Relaxed structures: Pm-3m ScPt(110) on Fm-3m CeO2(111)

4 cells of ScPt(110) on 5 of CeO2(111), with [001] along [1-21]; the film is strained by +3.2% and +1.2% in the plane and −1.7% along its normal. The learned potential PET-MAD placed the film on the substrate, for up to three pairs of terminations. DFT then relaxed up to 6 Å on each side of the interface, with the rest of the substrate held and the rest of the film rigid, and the same atoms of each slab alone.

The interface (30 Ce, 60 O, 20 Pt and 20 Sc atoms), relaxed in r2SCAN+rVV10:
130
Lattice="0 6.6408 0 -9.5852 -3.3204 0 0 0 43.2" pbc="T T F"
O -9.581 -3.319 7.348
O -7.664 0.002 7.348
O -3.83 0.002 7.348
O -5.747 3.322 7.348
O -1.913 3.322 7.348
Ce -7.666 -2.214 8.103
Ce -9.583 1.106 8.103
Ce -5.749 1.106 8.103
Ce -1.915 1.106 8.103
Ce -3.832 4.427 8.103
O -9.583 -1.106 8.902
O -5.749 -1.106 8.902
O -7.666 2.215 8.902
O -3.832 2.215 8.902
O -1.915 5.535 8.902
O -7.667 -2.213 10.422
O -9.584 1.107 10.422
O -5.75 1.108 10.422
O -1.916 1.107 10.422
O -3.833 4.428 10.422
Ce -5.753 -1.105 11.218
Ce -7.67 2.216 11.218
Ce -3.836 2.216 11.218
Ce -0.002 2.216 11.218
Ce -1.919 5.536 11.218
O -7.668 0 11.993
O -3.834 0 11.993
O 0 0 11.993
O -5.751 3.32 11.993
O -1.917 3.32 11.993
O -5.751 -1.107 13.555
O -7.668 2.214 13.555
O -3.834 2.214 13.555
O 0 2.214 13.555
O -1.917 5.534 13.555
Ce -7.668 0 14.338
Ce -3.834 0 14.338
Ce 0 0 14.338
Ce -5.751 3.32 14.338
Ce -1.917 3.32 14.338
O -7.668 -2.214 15.121
O -5.751 1.107 15.121
O -1.917 1.107 15.121
O -3.834 4.427 15.121
O 0 4.427 15.121
O -7.668 0 16.686
O -3.834 0 16.686
O 0 0 16.686
O -5.751 3.32 16.686
O -1.917 3.32 16.686
Ce -7.668 -2.214 17.468
Ce -5.751 1.107 17.468
Ce -1.917 1.107 17.468
Ce -3.834 4.427 17.468
Ce 0 4.427 17.468
O -5.751 -1.107 18.251
O -7.668 2.214 18.251
O -3.834 2.214 18.251
O 0 2.214 18.251
O -1.917 5.534 18.251
O -5.741 1.109 19.838
O -3.844 4.429 19.838
O 0 4.423 19.833
O -7.654 -2.214 19.854
O -1.93 1.108 19.855
Ce -5.772 -1.102 20.592
Ce -7.649 2.196 20.573
Ce -3.813 2.219 20.594
Ce 0 2.241 20.582
Ce -1.935 5.517 20.573
O 0 6.62 21.402
O -7.649 0.028 21.451
O -3.862 -0.019 21.476
O -5.722 3.301 21.48
O -1.936 3.352 21.454
O -0.001 2.28 22.922
O -5.83 -1.118 23.088
O -7.638 2.205 23.093
O -3.749 2.198 23.092
O -1.947 5.531 23.098
Ce -9.584 3.317 23.595
Ce -3.85 -0.049 23.699
Ce -5.743 3.274 23.706
Ce -7.692 -0.024 23.777
Ce -1.893 3.297 23.782
O -9.583 1.084 24.811
O -5.496 1.151 24.83
O -4.086 4.467 24.829
O -8.154 -2.111 24.914
O -1.393 1.218 24.941
Sc -9.557 -1.88 26.44
Sc -5.032 1.348 26.73
Sc -4.531 4.67 26.73
Sc -9.579 1.338 26.75
Pt -7.185 -0.332 27.135
Pt -2.362 -0.247 27.056
Pt -2.39 2.978 27.135
Pt -7.202 3.065 27.063
Pt -9.58 3.101 29.01
Sc -7.17 -1.976 29.119
Pt -9.584 -0.345 29.099
Pt -4.831 -0.29 29.112
Sc -2.41 1.339 29.122
Sc -7.225 1.381 29.102
Pt -4.748 3.027 29.113
Sc -2.357 4.705 29.096
Pt -7.194 -0.3 31.331
Pt -2.401 -0.3 31.331
Sc -4.798 1.36 31.331
Sc -0.005 1.36 31.331
Pt -7.194 3.02 31.331
Pt -2.401 3.02 31.331
Sc -4.798 4.68 31.331
Sc -0.005 4.68 31.331
Sc -7.201 -1.96 33.588
Pt -4.81 -0.3 33.626
Sc -7.201 1.36 33.588
Sc -2.408 1.36 33.588
Pt -4.81 3.02 33.626
Pt -0.018 3.02 33.626
Sc -2.408 4.68 33.588
Pt -0.018 6.34 33.626
Pt -7.21 -0.3 35.644
Pt -2.418 -0.3 35.644
Pt -7.21 3.02 35.644
Pt -2.418 3.02 35.644
Sc -4.806 1.362 35.849
Sc -0.013 1.362 35.849
Sc -4.806 4.683 35.849
Sc -0.013 4.683 35.849

The strained slab of Pm-3m ScPt(110) alone (20 Pt and 20 Sc atoms), relaxed in r2SCAN+rVV10:
40
Lattice="0 6.6408 0 -9.5852 -3.3204 0 0 0 22.4" pbc="T T F"
Sc -4.804 1.369 6.714
Sc -0.011 1.369 6.714
Sc -4.804 4.689 6.714
Sc -0.011 4.69 6.714
Pt -7.203 -0.292 6.912
Pt -2.411 -0.292 6.912
Pt -7.203 3.028 6.912
Pt -2.411 3.028 6.912
Pt -4.805 -0.292 8.928
Pt -4.805 3.029 8.928
Pt -0.012 3.029 8.928
Pt -0.012 6.349 8.928
Sc -7.2 -1.952 8.975
Sc -7.2 1.368 8.975
Sc -2.408 1.368 8.975
Sc -2.408 4.689 8.975
Pt -7.202 -0.292 11.199
Pt -2.41 -0.292 11.199
Sc -4.806 1.368 11.199
Sc -0.013 1.368 11.199
Pt -7.202 3.029 11.199
Pt -2.41 3.029 11.199
Sc -4.806 4.689 11.199
Sc -0.013 4.689 11.199
Sc -7.209 -1.952 13.455
Pt -4.818 -0.292 13.494
Sc -7.209 1.368 13.455
Sc -2.416 1.368 13.455
Pt -4.818 3.028 13.494
Pt -0.026 3.028 13.494
Sc -2.416 4.689 13.455
Pt -0.026 6.349 13.494
Pt -7.218 -0.292 15.512
Pt -2.426 -0.292 15.512
Pt -7.218 3.029 15.512
Pt -2.426 3.029 15.512
Sc -4.814 1.371 15.717
Sc -0.021 1.371 15.717
Sc -4.814 4.691 15.717
Sc -0.021 4.691 15.717
